Relaxed structures: amorphous SiO2/HfO2 with an oxide layer of 50% C and 50% Ga

Each slab has the added oxide between SiO2 below and HfO2 above. Learned potentials melted, quenched and relaxed it. DFT then relaxed only its middle, for up to 12 steps.

A slab (C4Ga4Hf24O110Si24), relaxed in r2SCAN:
166
Lattice="10.5 0 0 0 10.5 0 0 0 30" pbc="T T F"
O 3.533 9.895 5.498
O 1.272 0.677 5.587
O 3.287 2.171 5.554
O 3.229 7.18 5.847
O 9.991 2.781 5.941
Si 2.821 0.724 6.101
O 2.45 4.68 6.065
O 5.011 3.895 6.242
O 9.232 0.253 6.29
Si 0.002 1.269 6.348
O 7.404 2.807 6.397
Si 3.462 3.5 6.461
Si 3.416 8.642 6.529
Si 2.376 6.126 6.759
Si 8.826 3.444 6.869
O 0.836 6.633 6.921
O 8.62 5.064 6.968
Si 6.089 3.212 7.245
O 1.993 8.897 7.324
O 7.237 9.408 7.416
O 4.726 8.61 7.462
Si 8.752 9.887 7.59
O 3.221 0.674 7.707
O 6.768 6.92 7.661
O 9.786 8.64 7.762
O 0.48 1.343 7.907
Si 0.744 7.982 7.851
O 5.498 1.942 8.067
O 3.233 3.182 8.06
Si 7.53 5.58 8.083
Si 6.188 8.374 8.079
O 6.457 4.384 8.296
O 3.021 6.167 8.274
O 9.069 2.975 8.411
Si 3.953 1.817 8.609
O 8.807 0.345 8.909
Si 9.789 1.639 8.968
O 1.106 7.513 9.386
O 8.182 5.637 9.596
O 6.049 8.657 9.649
Si 2.53 6.763 9.689
O 3.845 1.759 10.19
O 3.609 7.809 10.249
O 10.285 1.938 10.457
O 2.454 5.54 10.738
Si 4.899 8.604 10.791
Si 8.002 4.877 11.028
O 1.285 9.965 11.043
O 6.951 3.621 11.12
O 4.394 10.023 11.304
Si 4.247 1.08 11.606
O 9.418 4.22 11.562
C 0.551 9.276 11.619
Si 9.813 2.643 11.842
O 5.594 7.89 12.025
O 5.691 1.588 12.131
O 7.349 5.939 12.065
Si 3.041 5.327 12.223
O 10.31 8.598 12.2
O 4.634 5.521 12.313
O 8.446 1.89 12.353
Si 6.946 2.568 12.368
O 3.063 1.363 12.668
Si 5.932 6.463 12.659
O 2.654 3.903 12.8
O 0.535 2.422 12.879
O 2.099 6.482 13.03
O 7.633 9.586 13.022
Si 2.102 2.487 13.354
O 6.777 3.238 13.836
O 3.626 8.652 14.037
C 8.264 9.806 13.962
O 6.046 6.71 14.218
C 1.786 6.412 14.293
C 4.532 9.166 14.556
O 0.74 6.934 14.71
O 8.905 10.051 14.91
O 2.216 2.383 14.96
O 2.645 5.752 15.015
O 5.448 9.688 15.054
Si 7.306 3.227 15.386
O 8.902 3.449 15.437
Ga 6.958 6.263 15.636
O 6.565 4.504 16.124
O 6.881 1.88 16.18
O 8.565 6.894 16.202
O 2.599 10.007 16.244
O 0.144 1.199 16.483
O 0.745 4.974 16.58
Ga 10.414 6.913 16.578
Hf 2.326 1.348 16.696
Si 2.342 5.418 16.653
O 0.317 8.729 16.84
Hf 10.249 3.171 16.892
O 3.617 4.604 17.126
Ga 9.724 10.171 17.055
O 6.078 6.886 17.186
O 2.152 6.853 17.332
O 4.131 1.473 17.643
Ga 5.919 1.838 17.691
O 8.13 9.451 17.746
Hf 2.265 8.8 17.773
O 1.569 2.874 18.004
Hf 5.419 5.087 18.049
Hf 7.821 7.411 18.218
O 9.131 3.525 18.381
O 9.763 6.785 18.415
O 4.208 8.827 18.351
O 6.213 3.35 18.73
O 2.141 0.18 18.78
O 9.762 0.443 18.825
O 6.086 0.579 19.064
O 7.1 5.689 19.143
Hf 4.104 0.344 19.509
O 4.394 5.907 19.546
O 1.221 8.437 19.668
O 6.824 8.475 19.727
Hf 7.94 10.423 19.665
Hf 7.966 3.848 19.884
Hf 5 7.734 19.901
Hf 1.927 3.219 19.957
O 1.505 5.199 20.076
Hf 0.252 6.663 20.159
Hf 0.534 10.387 20.211
O 3.564 2.054 20.44
O 8.229 1.885 20.492
O 0.805 1.849 20.552
O 9.137 5.391 20.622
O 9.242 9.151 20.584
O 3.817 9.147 20.656
O 5.069 0.212 22.169
O 10.321 0.202 22.184
O 5.07 3.709 22.17
O 10.323 3.704 22.186
O 5.071 7.211 22.166
O 10.322 7.206 22.187
O 2.542 0.206 22.365
O 7.795 0.215 22.376
O 2.545 3.709 22.368
O 7.797 3.712 22.375
O 2.542 7.209 22.363
O 7.799 7.214 22.375
Hf 3.661 8.959 22.648
Hf 3.662 1.958 22.651
Hf 8.913 1.962 22.671
Hf 3.661 5.461 22.651
Hf 8.914 5.462 22.671
Hf 8.913 8.964 22.669
Hf 1.081 0.204 23.764
Hf 6.322 0.214 23.758
Hf 1.082 3.705 23.765
Hf 6.323 3.713 23.758
Hf 1.081 7.207 23.765
Hf 6.323 7.213 23.755
O 5.032 1.965 24.126
O 10.29 1.956 24.139
O 5.03 5.466 24.125
O 10.286 5.454 24.144
O 5.03 8.963 24.122
O 10.286 8.962 24.142
O 2.232 1.955 24.183
O 7.473 1.965 24.193
O 2.228 5.46 24.183
O 7.47 5.464 24.188
O 2.23 8.954 24.183
O 7.47 8.965 24.189

A slab (C4Ga4Hf24O110Si24), relaxed in r2SCAN:
166
Lattice="10.5 0 0 0 10.5 0 0 0 29" pbc="T T F"
O 6.418 1.572 5.111
O 6.151 4.342 5.137
O 4.098 6.416 5.112
O 1.29 6.825 5.156
O 8.534 3.008 5.284
O 9.166 7.465 5.256
O 7.341 9.453 5.418
O 0.769 2.7 5.683
Si 6.956 3.012 5.68
O 10.021 4.987 5.745
Si 5.498 5.743 5.744
O 6.619 6.899 5.688
O 4.811 10.078 5.676
Si 6.309 0.128 5.87
Si 10.364 6.546 5.886
Si 2.75 7.057 5.851
Si 7.791 7.989 5.971
O 2.642 0.963 6.141
Si 9.867 3.431 6.091
O 2.774 8.665 6.082
Si 3.431 10.082 6.505
Si 2.055 2.389 6.639
O 3.116 3.634 6.659
O 2.64 6.227 7.245
O 6.863 2.955 7.313
O 5.06 5.32 7.25
O 6.517 0.387 7.455
O 10.346 6.828 7.497
Si 3.524 4.917 7.604
O 8.091 8.083 7.578
O 9.66 3.035 7.666
O 3.594 10.123 8.111
O 1.585 2.335 8.197
Si 6.589 1.735 8.341
Si 9.029 7.041 8.417
O 8.13 5.674 8.591
Si 0.059 2.287 8.8
O 5.106 2.034 8.998
O 10.015 0.755 9.072
O 3.246 4.644 9.13
O 7.646 1.917 9.553
O 6.613 7.323 9.607
O 5.659 9.816 9.632
Si 4.043 9.883 9.629
O 9.533 7.362 9.916
O 6.504 4.275 10.012
Si 7.189 5.771 9.957
O 0.024 3.054 10.226
O 3.621 8.464 10.325
Si 6.684 8.795 10.286
Si 9.474 0.045 10.447
O 8.043 9.672 10.358
O 3.667 0.643 10.592
Si 4.592 1.983 10.55
Si 7.127 2.945 10.744
Si 3.49 4.765 10.694
O 4.599 5.977 10.936
O 0.081 9.452 10.875
O 3.793 3.251 11.134
Si 10.045 7.997 11.333
O 5.958 2.048 11.447
Si 4.338 7.508 11.436
O 2.217 5.225 11.532
O 7.62 5.922 11.506
O 9.501 1.109 11.657
Si 9.842 2.711 11.681
O 8.335 3.342 11.708
O 5.864 8.254 11.757
O 0.788 7.261 11.995
O 8.899 8.148 12.465
Si 1.946 6.378 12.641
Ga 7.412 7.214 12.726
O 3.324 7.34 12.695
O 0.211 3.185 12.903
O 3.921 10.199 13.125
C 3.196 9.711 13.876
O 6.056 3.293 13.987
O 1.577 5.727 14.034
Ga 0.91 4.061 14.324
O 6.425 6.903 14.256
O 2.453 9.187 14.62
O 2.55 3.17 14.785
O 7.187 8.895 14.793
C 5.69 3.768 14.963
C 6.378 7.937 15.065
O 1.379 1.334 15.222
C 2.522 1.956 15.183
O 3.593 1.341 15.494
O 9.394 0.509 15.726
O 10.198 3.912 15.69
O 5.334 4.295 15.949
O 10.46 8.249 15.864
O 5.548 7.936 16.018
Hf 0.777 9.942 16.047
Ga 7.661 10.25 16.075
O 6.149 0.682 16.317
Ga 9.742 2.21 16.324
O 8.382 3 17.369
O 2.973 9.621 17.37
Hf 4.49 0.91 17.462
O 0.755 6.119 17.543
O 8.186 9.128 17.454
O 8.7 6.127 17.645
O 0.409 2.537 17.747
O 3.198 2.69 17.656
O 3.68 6.115 17.751
Hf 9.981 7.802 17.796
Hf 10.071 4.481 17.855
Hf 4.479 8.073 17.913
O 0.326 9.793 17.886
Hf 4.483 4.178 18.096
O 5.591 2.349 18.386
O 5.425 9.857 18.479
O 6.246 4.63 18.937
O 6.146 7.532 18.895
Hf 7.427 2.726 19.077
Hf 1.826 2.472 19.237
Hf 7.508 6.127 19.237
Hf 2.066 6.157 19.152
Hf 7.273 9.48 19.188
O 0.901 7.847 19.338
Hf 1.875 9.769 19.28
O 0.95 4.413 19.375
O 3.375 0.841 19.503
O 8.041 0.841 19.489
O 8.746 4.35 19.633
O 3.418 7.953 19.625
O 3.447 4.389 19.722
O 8.663 7.91 19.667
O 0.85 0.867 19.806
O 2.258 2.627 21.319
O 7.508 2.627 21.321
O 2.258 6.129 21.319
O 7.508 6.128 21.321
O 2.259 9.627 21.318
O 7.508 9.625 21.32
O 4.787 2.626 21.517
O 10.035 2.624 21.521
O 4.787 6.125 21.515
O 10.036 6.124 21.519
O 4.786 9.626 21.515
O 10.036 9.624 21.518
Hf 3.675 0.877 21.803
Hf 8.925 0.872 21.806
Hf 3.675 4.377 21.802
Hf 8.924 4.373 21.807
Hf 3.674 7.876 21.801
Hf 8.924 7.873 21.806
Hf 1.011 2.623 22.906
Hf 6.26 2.625 22.906
Hf 1.011 6.123 22.906
Hf 6.261 6.125 22.906
Hf 1.012 9.622 22.905
Hf 6.259 9.625 22.905
O 2.308 0.875 23.275
O 5.115 0.876 23.328
O 7.557 0.874 23.278
O 10.366 0.872 23.331
O 2.307 4.375 23.274
O 5.115 4.377 23.329
O 7.556 4.377 23.28
O 10.366 4.374 23.334
O 2.308 7.876 23.277
O 5.116 7.876 23.328
O 7.557 7.876 23.28
O 10.367 7.873 23.331

A slab (C4Ga4Hf24O110Si24), relaxed in r2SCAN:
166
Lattice="10.5 0 0 0 10.5 0 0 0 30" pbc="T T F"
O 2.559 4.74 5.496
O 4.433 6.752 5.51
O 5.259 4.156 5.565
O 10.474 4.151 5.833
Si 4.066 5.213 5.944
O 2.59 8.597 5.942
O 5.133 9.379 6.005
O 5.955 1.586 6.05
O 7.864 3.404 6.243
O 10.284 9.016 6.221
Si 4.122 8.143 6.349
Si 6.244 3.152 6.43
Si 1.242 4.993 6.447
O 0.971 6.608 6.479
O 7.634 10.082 6.507
Si 1.165 8.214 6.65
Si 6.064 0.06 6.664
Si 9.262 3.897 6.908
Si 8.955 9.348 7.146
O 3.843 5.244 7.543
O 9.126 5.378 7.549
O 8.441 7.936 7.72
O 4.256 7.725 7.947
O 5.896 3.523 7.976
O 1.379 4.453 7.999
O 9.848 2.943 8.122
O 5.434 0.229 8.164
O 1.408 8.662 8.183
O 6.817 6.023 8.323
Si 8.358 6.497 8.4
O 9.446 10.3 8.36
Si 3.867 6.323 8.736
Si 6.134 4.733 9.037
Si 0.545 3.571 9.096
Si 6.238 0.293 9.533
O 7.498 1.344 9.456
O 2.509 6.682 9.506
O 1.582 2.474 9.603
Si 2.089 8.252 9.629
Si 8.54 0.071 9.695
O 4.867 5.52 9.748
O 7.25 9.511 9.766
O 8.949 6.563 9.906
O 3.432 9.1 10.041
O 7.036 4.011 10.14
O 10.413 4.442 10.309
O 5.154 0.543 10.672
Si 2.318 2.317 11.017
O 1.248 8.302 11.028
O 3.751 3.108 11.103
Si 9.546 5.598 11.075
Si 3.825 10.238 11.102
O 9.191 0.181 11.164
O 2.567 0.73 11.18
Si 7.431 3.755 11.678
O 8.382 2.5 11.963
O 8.352 5.036 12.021
O 10.41 6.433 12.137
O 1.359 2.773 12.195
O 2.419 6.186 12.402
Si 1.212 7.334 12.354
Si 8.675 0.999 12.518
Si 4.455 3.353 12.549
O 6.037 3.654 12.51
O 4.146 9.844 12.649
C 3.562 5.933 13.041
O 7.311 0.56 13.277
O 3.7 4.611 13.276
O 4.183 1.997 13.418
O 4.369 6.753 13.401
O 9.912 0.879 13.55
Ga 0.985 1.731 13.578
Si 3.902 0.448 13.805
O 1.199 8.127 13.761
O 2.328 0.275 14.266
O 7.607 7.162 14.575
Ga 6.926 0.536 15.048
O 1.385 2.709 15.004
O 4.927 0.136 15.075
O 8.905 4.082 15.114
Hf 1.346 9.203 15.416
C 7.157 7.339 15.613
C 7.939 4.31 15.715
O 7.885 9.7 15.778
O 3.887 4.182 16.106
O 0.461 0.444 16.232
O 6.973 4.576 16.328
O 6.857 1.752 16.406
Si 1.283 1.907 16.363
O 3.009 8.974 16.446
O 6.626 7.379 16.669
O 10.388 8.476 16.686
Ga 4.006 10.493 16.69
C 4.025 5.045 16.846
O 2.859 1.53 16.88
Ga 9.215 10.001 16.903
O 0.47 2.884 17.347
O 4.173 5.957 17.572
O 4.904 0.395 18.265
O 8.849 0.781 18.328
Hf 6.749 2.029 18.326
O 1.431 6.337 18.458
O 8.668 6.253 18.471
O 8.457 8.81 18.474
O 5.164 3.073 18.579
Hf 10.319 7.646 18.678
O 1.56 8.832 18.654
O 5.076 8.22 18.762
Hf 3.421 2.146 18.859
Hf 3.126 7.609 18.92
O 1.455 1.18 18.985
Hf 10.163 2.303 19.017
O 8.194 3.318 19.014
Hf 6.96 7.506 18.963
O 2.551 3.778 19.301
Hf 8.635 5.034 20.076
Hf 1.522 5.165 20.127
Hf 8.524 10.153 20.133
O 6.771 0.964 20.244
O 10.389 3.875 20.206
Hf 5.085 9.957 20.153
Hf 1.479 10.147 20.188
O 10.226 9.009 20.255
O 6.869 8.915 20.435
O 3.283 9.071 20.369
O 6.969 6.198 20.459
O 3.1 6.432 20.517
O 10.247 6.382 20.527
O 3.53 1.082 20.56
O 10.12 1.021 20.652
O 1.543 5.144 22.236
O 5.045 5.144 22.236
O 8.546 5.144 22.235
O 1.545 10.393 22.238
O 5.043 10.393 22.237
O 8.547 10.393 22.238
O 1.545 2.418 22.43
O 5.045 2.419 22.432
O 8.542 2.419 22.43
O 1.544 7.67 22.428
O 5.045 7.67 22.431
O 8.544 7.67 22.43
Hf 3.294 1.304 22.721
Hf 6.793 1.304 22.721
Hf 10.293 1.304 22.719
Hf 3.294 6.555 22.718
Hf 6.794 6.555 22.719
Hf 10.293 6.554 22.718
Hf 1.545 3.89 23.819
Hf 5.045 3.89 23.819
Hf 8.544 3.891 23.819
Hf 1.545 9.14 23.82
Hf 5.045 9.14 23.821
Hf 8.546 9.14 23.821
O 3.294 2.743 24.245
O 6.794 2.742 24.248
O 10.294 2.743 24.242
O 3.293 5.184 24.192
O 6.796 5.184 24.192
O 10.293 5.184 24.192
O 3.293 7.992 24.244
O 6.795 7.992 24.246
O 10.295 7.992 24.244
O 3.294 10.434 24.196
O 6.794 10.433 24.195
O 10.295 10.434 24.195

A slab (C4Ga4Hf24O110Si24), relaxed in r2SCAN:
166
Lattice="10.5 0 0 0 10.5 0 0 0 29" pbc="T T F"
O 8.712 0.802 5.047
O 3.571 0.845 5.214
O 0.924 1.578 5.162
O 3.072 6.178 5.203
O 9.361 3.34 5.289
O 2.744 3.464 5.303
O 6.132 10.405 5.445
O 8.337 8.736 5.488
Si 9.87 1.815 5.626
O 0.664 5.128 5.61
Si 2.43 1.911 5.731
O 8.807 6.131 5.698
O 4.128 8.732 5.673
Si 7.721 10.218 5.79
Si 2.249 4.91 5.851
Si 9.651 4.77 6.032
Si 4.583 10.281 5.972
Si 3.612 7.319 6.259
Si 8.448 7.494 6.529
O 4.711 6.505 7.137
O 9.931 1.533 7.23
O 7.008 7.413 7.223
O 2.352 7.602 7.269
O 2.51 1.845 7.358
O 7.852 10.403 7.403
O 2.392 4.998 7.476
O 4.439 0.126 7.575
O 9.295 4.494 7.605
O 9.434 7.773 7.807
O 7.606 2.42 7.899
O 6.715 4.896 7.987
Si 6.062 6.389 7.997
Si 8.604 1.15 8.084
Si 2.115 6.365 8.307
Si 3.667 1.329 8.376
Si 7.96 3.932 8.358
O 4.771 2.489 8.753
O 0.708 6.533 9.062
Si 10.25 7.846 9.183
O 0.657 9.205 9.357
O 3.208 6.412 9.498
O 5.983 6.963 9.484
O 2.878 0.4 9.573
O 8.645 0.946 9.695
O 8.535 3.84 9.872
Si 5.111 3.181 10.245
O 0.886 3.901 10.301
Si 1.821 9.847 10.339
O 9.247 7.617 10.419
O 5.664 4.671 10.513
O 6.439 2.292 10.709
Si 9.852 3.974 10.834
O 5.705 9.649 10.778
O 3.601 3.256 10.89
Si 5.88 6.24 10.923
Si 7.926 1.635 10.985
O 2.483 8.443 11.037
Si 3.073 6.865 11.053
O 1.039 0.318 11.414
Si 2.17 3.907 11.375
O 9.594 2.449 11.558
O 9.58 5.299 11.649
O 2.352 5.513 11.742
O 7.24 6.496 11.748
Si 8.852 6.755 11.745
O 4.579 6.859 11.675
C 5.15 10.104 11.7
O 7.742 0.764 12.271
Si 0.498 1.552 12.338
O 1.627 2.721 12.379
O 4.569 0.072 12.595
O 9.424 7.502 13.019
O 5.588 4.298 13.633
O 10.303 1.008 13.665
Ga 8.331 1.202 13.924
O 0.149 4.146 13.925
Si 9.834 7.468 14.621
O 8.035 2.683 14.847
C 5.479 4.348 14.787
C 0.062 4.853 14.917
O 0.312 6.167 14.882
O 0.314 8.723 14.948
O 8.308 10.204 14.948
O 2.595 1.515 15.203
Ga 10.186 10.301 15.444
O 8.495 7.429 15.46
C 3.653 1.283 15.595
O 4.753 1.058 15.923
O 5.323 4.392 15.933
O 10.255 4.383 16.099
Ga 9.187 2.773 16.238
Hf 7.461 8.963 16.333
O 5.702 8.195 16.353
O 10.147 1.187 16.555
O 8.932 9.122 17.724
O 6.734 10.29 17.756
O 8.86 3.295 17.919
O 3.853 2.714 18.108
O 6.343 2.737 18.105
O 6.368 6.101 18.094
O 3.877 6.158 18.059
O 1.152 6.305 18.058
O 1.002 9.762 18.091
O 0.941 2.766 18.231
O 9.17 6.291 18.224
Hf 5.085 7.805 18.223
O 4.05 9.751 18.172
Ga 0.256 1.003 18.47
Hf 5.221 1.039 18.497
Hf 5.214 4.445 18.486
Hf 10.479 4.613 18.465
Hf 10.495 7.95 18.508
O 6.688 8.133 19.498
Hf 7.872 9.824 19.504
Hf 2.508 2.759 19.623
Hf 7.795 2.773 19.586
Hf 2.571 6.266 19.618
Hf 7.754 6.267 19.596
Hf 2.596 9.742 19.614
O 9.248 0.986 19.652
O 1.524 0.969 19.9
O 6.675 4.471 19.927
O 1.455 4.556 19.891
O 1.457 8.017 19.92
O 6.686 0.99 19.956
O 3.963 7.941 20.044
O 3.993 1.011 20.099
O 3.976 4.498 20.07
O 9.227 4.478 20.089
O 9.217 8.116 20.093
O 2.836 2.752 21.723
O 8.09 2.77 21.722
O 2.841 6.241 21.728
O 8.093 6.27 21.721
O 2.835 9.765 21.732
O 8.087 9.759 21.73
O 0.113 2.763 21.924
O 5.364 2.761 21.91
O 0.12 6.264 21.921
O 5.366 6.258 21.912
O 0.114 9.761 21.936
O 5.359 9.762 21.926
Hf 4.244 1.013 22.212
Hf 9.501 1.013 22.215
Hf 4.245 4.508 22.206
Hf 9.5 4.516 22.208
Hf 4.252 8.007 22.21
Hf 9.5 8.011 22.219
Hf 1.584 2.759 23.311
Hf 6.829 2.765 23.302
Hf 1.584 6.255 23.313
Hf 6.834 6.261 23.303
Hf 1.585 9.759 23.32
Hf 6.832 9.763 23.311
O 0.433 1.014 23.745
O 2.874 1.012 23.688
O 5.682 1.018 23.735
O 8.12 1.02 23.677
O 0.431 4.514 23.74
O 2.874 4.499 23.683
O 5.679 4.512 23.732
O 8.121 4.52 23.673
O 0.436 8.006 23.75
O 2.876 8.003 23.677
O 5.685 8.009 23.734
O 8.124 8.012 23.686

A slab (C4Ga4Hf24O110Si24), relaxed in r2SCAN:
166
Lattice="10.5 0 0 0 10.5 0 0 0 29" pbc="T T F"
O 4.519 5.859 5.032
O 4.384 8.617 5.133
O 6.736 7.377 5.171
O 4.951 3.143 5.366
O 8.844 5.83 5.509
O 5.227 0.574 5.568
Si 5.155 7.275 5.555
O 8.979 3.137 5.708
O 2.621 10.382 5.821
O 0.638 4.596 5.965
Si 4.517 4.554 6.023
Si 4.161 9.939 6.04
Si 8.043 7.101 6.106
O 8.569 0.456 6.214
Si 9.541 4.578 6.225
O 9.036 8.365 6.168
O 1.422 2.11 6.276
Si 5.426 1.963 6.383
Si 8.461 1.982 6.73
O 3.075 4.313 6.716
Si 1.624 3.633 6.83
Si 1.598 0.597 6.856
O 6.899 2.22 6.949
Si 9.264 9.726 7.004
O 0.322 10.137 7.049
O 5.689 4.797 7.13
O 5.017 7.252 7.181
O 7.51 6.721 7.603
O 4.508 1.939 7.737
O 4.37 9.854 7.679
O 9.303 4.631 7.858
Si 6.006 6.187 7.902
O 9.339 2.092 8.111
O 2.257 0.732 8.335
O 1.1 3.578 8.383
Si 3.866 0.668 8.521
O 8.564 9.489 8.472
Si 10.008 3.449 8.743
O 5.7 6.157 9.457
O 6.632 10.201 9.92
Si 8.034 9.428 9.98
O 4.232 0.56 10.072
O 9.806 3.683 10.327
O 3.341 6.426 10.587
Si 4.872 6.92 10.594
O 7.808 7.924 10.628
O 4.832 8.518 10.634
O 3.785 3.434 10.735
Si 5.295 10.074 10.791
O 9.009 10.258 10.931
O 6.736 2.774 11.028
C 2.835 2.906 11.149
O 0.847 5.57 11.33
O 1.88 2.386 11.555
Si 9.992 4.698 11.596
O 8.608 5.604 11.635
Si 2.219 6.307 11.793
Si 7.59 6.854 11.836
O 5.879 6.473 11.902
C 6.37 3.147 12.069
O 1.805 7.818 12.22
O 0.604 10.173 12.333
O 5.6 10.488 12.336
Si 9.547 0.054 12.408
O 3.169 10.111 12.454
O 9.315 1.6 12.791
Si 1.835 9.301 12.841
O 10.213 3.941 13.02
O 3.075 5.609 12.95
O 6.011 3.534 13.112
O 7.701 7.452 13.3
Si 4.464 10.065 13.457
O 8.833 9.725 13.565
Hf 4.646 6.541 13.849
O 4.723 8.482 13.802
Si 10.074 2.55 13.858
Si 8.658 8.311 14.332
O 0.837 1.812 14.512
O 10.034 7.512 14.457
O 1.894 9.237 14.468
O 4.279 0.451 14.766
O 8.998 2.897 15.096
O 5.847 6.396 15.308
O 3.063 6.852 15.361
Ga 1.264 0.326 15.468
O 3.795 4.753 15.665
O 7.842 8.594 15.686
Hf 1.034 7.649 15.763
C 3.305 5.804 16.122
Ga 6.181 7.96 16.12
O 0.136 9.559 16.173
O 0.784 5.732 16.302
C 8.876 2.91 16.403
Hf 4.315 0.573 16.823
O 5.752 9.684 16.826
O 7.759 3.126 16.892
O 2.244 0.583 17.014
O 4.941 2.337 17.244
O 9.929 2.715 17.165
O 3.177 5.915 17.399
O 1.854 8.157 17.607
Hf 0.594 4.516 17.808
O 6.446 7.566 17.882
O 2.274 3.29 17.95
Hf 4.214 4.072 18.025
O 9.379 8.112 17.951
O 5.978 4.929 18.107
O 9.204 5.152 18.08
O 9.158 0.198 18.16
Hf 7.535 9.393 18.166
Hf 0.381 9.499 18.22
Ga 7.63 4.345 18.562
O 3.913 0.497 18.977
O 6.859 0.493 19.127
Hf 2.318 1.759 19.295
O 0.841 5.823 19.27
Hf 2.513 7.095 19.319
Hf 9.421 1.749 19.415
Hf 9.347 6.776 19.422
O 0.76 0.549 19.484
Hf 5.753 6.612 19.475
O 3.964 5.568 19.58
Ga 5.427 1.367 19.679
O 4.231 2.901 19.807
O 0.469 3.039 19.757
O 7.841 2.98 19.788
O 4.189 8.125 19.809
O 7.599 5.779 19.887
O 0.67 8.281 19.881
O 7.739 8.391 19.892
O 2.394 1.845 21.501
O 5.887 1.843 21.502
O 9.381 1.843 21.503
O 2.391 7.101 21.476
O 5.884 7.097 21.48
O 9.383 7.098 21.477
O 2.391 4.372 21.686
O 5.886 4.37 21.697
O 9.387 4.369 21.692
O 2.393 9.629 21.674
O 5.896 9.626 21.677
O 9.391 9.627 21.675
Hf 0.639 3.257 21.984
Hf 4.138 3.254 21.988
Hf 7.636 3.256 21.989
Hf 0.642 8.512 21.955
Hf 4.143 8.509 21.956
Hf 7.641 8.508 21.959
Hf 2.394 0.588 23.078
Hf 5.894 0.588 23.081
Hf 9.391 0.587 23.08
Hf 2.39 5.85 23.065
Hf 5.887 5.85 23.072
Hf 9.388 5.85 23.067
O 0.638 7.142 23.426
O 4.136 7.141 23.434
O 7.636 7.142 23.435
O 0.64 1.883 23.454
O 4.14 1.882 23.463
O 7.636 1.884 23.464
O 0.641 4.702 23.501
O 4.135 4.699 23.509
O 7.639 4.702 23.507
O 0.643 9.939 23.493
O 4.144 9.938 23.493
O 7.645 9.939 23.498
